Relaxed crystal structures

MnZr6I12 (R-3), relaxed in r2SCAN+U+rVV10:
{"group": "R-3", "cell": {"a": 14.791, "c": 10.122}, "sites": [["Mn", "3a", 0, 0, 0], ["Zr", "18f", 0.0429, 0.1498, 0.8595], ["I", "18f", 0.0219, 0.5861, 0.6644], ["I", "18f", 0.0517, 0.179, 0.3291]]}

MnI2 (P42/nmc), relaxed in r2SCAN+U+rVV10:
{"group": "P4_2/nmc", "origin": 1, "cell": {"a": 4.286, "c": 12.671}, "sites": [["Mn", "2a", 0, 0, 0], ["I", "4d", 0, 0.5, 0.1324]]}

MnWI5 (C2221), relaxed in r2SCAN+U+rVV10:
{"group": "C222_1", "cell": {"a": 22.41, "b": 6.887, "c": 6.861}, "sites": [["W", "4a", -0.0003, 0, 0], ["Mn", "4a", 0.2395, 0, 0], ["I", "4b", 0, 0.322, 0.25], ["I", "8c", 0.0859, 0.8298, 0.2492], ["I", "8c", 0.1918, 0.2966, 0.2341]]}

MnW4I14 (Cm), relaxed in r2SCAN+U+rVV10:
{"group": "Cm", "cell": {"a": 7.184, "b": 29.276, "c": 6.773, "beta": 89.36}, "sites": [["Mn", "2a", 0.63, 0, 0.4], ["W", "4b", 0.0144, 0.1448, -0.0165], ["W", "4b", 0.0133, 0.1443, 0.4928], ["I", "2a", 0.3132, 0, 0.2267], ["I", "2a", 0.6991, 0, 0.7717], ["I", "4b", 0.3241, 0.145, 0.235], ["I", "4b", 0.8512, 0.078, 0.2427], ["I", "4b", 0.8539, 0.2105, 0.2403], ["I", "4b", 0.6979, 0.1449, 0.7427], ["I", "4b", 0.1775, 0.0787, 0.7369], ["I", "4b", 0.1702, 0.2117, 0.7367]]}

MnZrW2I12 (P2/m), relaxed in r2SCAN+U+rVV10:
{"group": "P2/m", "cell": {"a": 7.164, "b": 12.4, "c": 6.823, "beta": 89.77}, "sites": [["Mn", "1a", 0, 0, 0], ["Zr", "1c", 0, 0, 0.5], ["W", "1e", 0.5, 0.5, 0], ["W", "1h", 0.5, 0.5, 0.5], ["I", "2m", 0.3236, 0, 0.2519], ["I", "4o", 0.8383, 0.1622, 0.2542], ["I", "2n", 0.8141, 0.5, 0.2488], ["I", "4o", 0.3424, 0.3431, 0.2507]]}

Mn2ZrW2I14 (C2), relaxed in r2SCAN+U+rVV10:
{"group": "C2", "cell": {"a": 7.093, "b": 29.075, "c": 6.796, "beta": 89.79}, "sites": [["W", "2a", 0, 0, 0], ["W", "2b", 0, 0, 0.5], ["Mn", "2a", 0, 0.7071, 0], ["Mn", "2b", 0, 0.7078, 0.5], ["Zr", "2a", 0, 0.2945, 0], ["I", "4c", 0.3172, -0.0001, 0.2488], ["I", "4c", 0.8401, 0.0668, 0.2503], ["I", "4c", 0.8411, 0.9328, 0.2508], ["I", "4c", 0.3347, 0.1448, 0.2555], ["I", "4c", 0.8379, 0.2155, 0.2399], ["I", "4c", 0.3354, 0.2859, 0.2455], ["I", "4c", 0.8381, 0.3557, 0.249]]}

Mn2ZrW2I14 (P1), relaxed in r2SCAN:
{"group": "P1", "cell": {"a": 6.634, "b": 7.224, "c": 15.562, "alpha": 76.64, "beta": 89.94, "gamma": 89.72}, "sites": [["Mn", "1a", 0, 0, 0], ["Mn", "1a", 0.4995, 0.0005, 0.9998], ["Zr", "1a", 0.0004, 0.4154, 0.1702], ["W", "1a", 0.5356, 0.7035, 0.5828], ["W", "1a", 0.9681, 0.7035, 0.5828], ["I", "1a", 0.2409, 0.3244, 0.0173], ["I", "1a", 0.2462, 0.7569, 0.1517], ["I", "1a", 0.25, 0.1948, 0.2896], ["I", "1a", 0.2504, 0.9995, 0.5828], ["I", "1a", 0.2525, 0.4943, 0.7051], ["I", "1a", 0.2526, 0.6166, 0.4602], ["I", "1a", 0.2544, 0.8967, 0.8794], ["I", "1a", 0.7452, 0.2232, 0.8793], ["I", "1a", 0.749, 0.5155, 0.2894], ["I", "1a", 0.7512, 0.798, 0.7179], ["I", "1a", 0.7511, 0.932, 0.4475], ["I", "1a", 0.7536, 0.0923, 0.1512], ["I", "1a", 0.7535, 0.3781, 0.5828], ["I", "1a", 0.7586, 0.6585, 0.0176]]}
